Relaxed crystal structures

SrNi2 (P63/mmc), relaxed in r2SCAN:
{"group": "P6_3/mmc", "cell": {"a": 5.273, "c": 8.508}, "sites": [["Sr", "4f", "1/3", "2/3", 0.0621], ["Ni", "2a", 0, 0, 0], ["Ni", "6h", 0.8458, 0.6916, 0.25]]}

Sr2Rh3Ga (P63/mmc), relaxed in r2SCAN:
{"group": "P6_3/mmc", "cell": {"a": 5.663, "c": 8.33}, "sites": [["Sr", "4f", "1/3", "2/3", 0.0655], ["Ga", "2a", 0, 0, 0], ["Rh", "6h", 0.8345, 0.669, 0.25]]}

Sr2Ir3Ga (P63/mmc), relaxed in r2SCAN:
{"group": "P6_3/mmc", "cell": {"a": 5.601, "c": 8.486}, "sites": [["Sr", "4f", "1/3", "2/3", 0.0704], ["Ga", "2a", 0, 0, 0], ["Ir", "6h", 0.8283, 0.6566, 0.25]]}

SrPt2 (P63/mmc), relaxed in r2SCAN:
{"group": "P6_3/mmc", "cell": {"a": 5.507, "c": 9.161}, "sites": [["Sr", "4f", "1/3", "2/3", 0.0659], ["Pt", "2a", 0, 0, 0], ["Pt", "6h", 0.8318, 0.6636, 0.25]]}

SrIr2 (P63/mmc), relaxed in r2SCAN:
{"group": "P6_3/mmc", "cell": {"a": 5.422, "c": 8.931}, "sites": [["Sr", "4f", "1/3", "2/3", 0.0683], ["Ir", "2a", 0, 0, 0], ["Ir", "6h", 0.8311, 0.6622, 0.25]]}

Sr2NiIr3 (P63/mmc), relaxed in r2SCAN:
{"group": "P6_3/mmc", "cell": {"a": 5.392, "c": 8.896}, "sites": [["Sr", "4f", "1/3", "2/3", 0.0675], ["Ni", "2a", 0, 0, 0], ["Ir", "6h", 0.8329, 0.6658, 0.25]]}

SrIrBe (P63/mmc), relaxed in r2SCAN:
{"group": "P6_3/mmc", "cell": {"a": 3.899, "c": 9.104}, "sites": [["Sr", "2a", 0, 0, 0], ["Be", "2c", "1/3", "2/3", 0.25], ["Ir", "2d", "1/3", "2/3", 0.75]]}
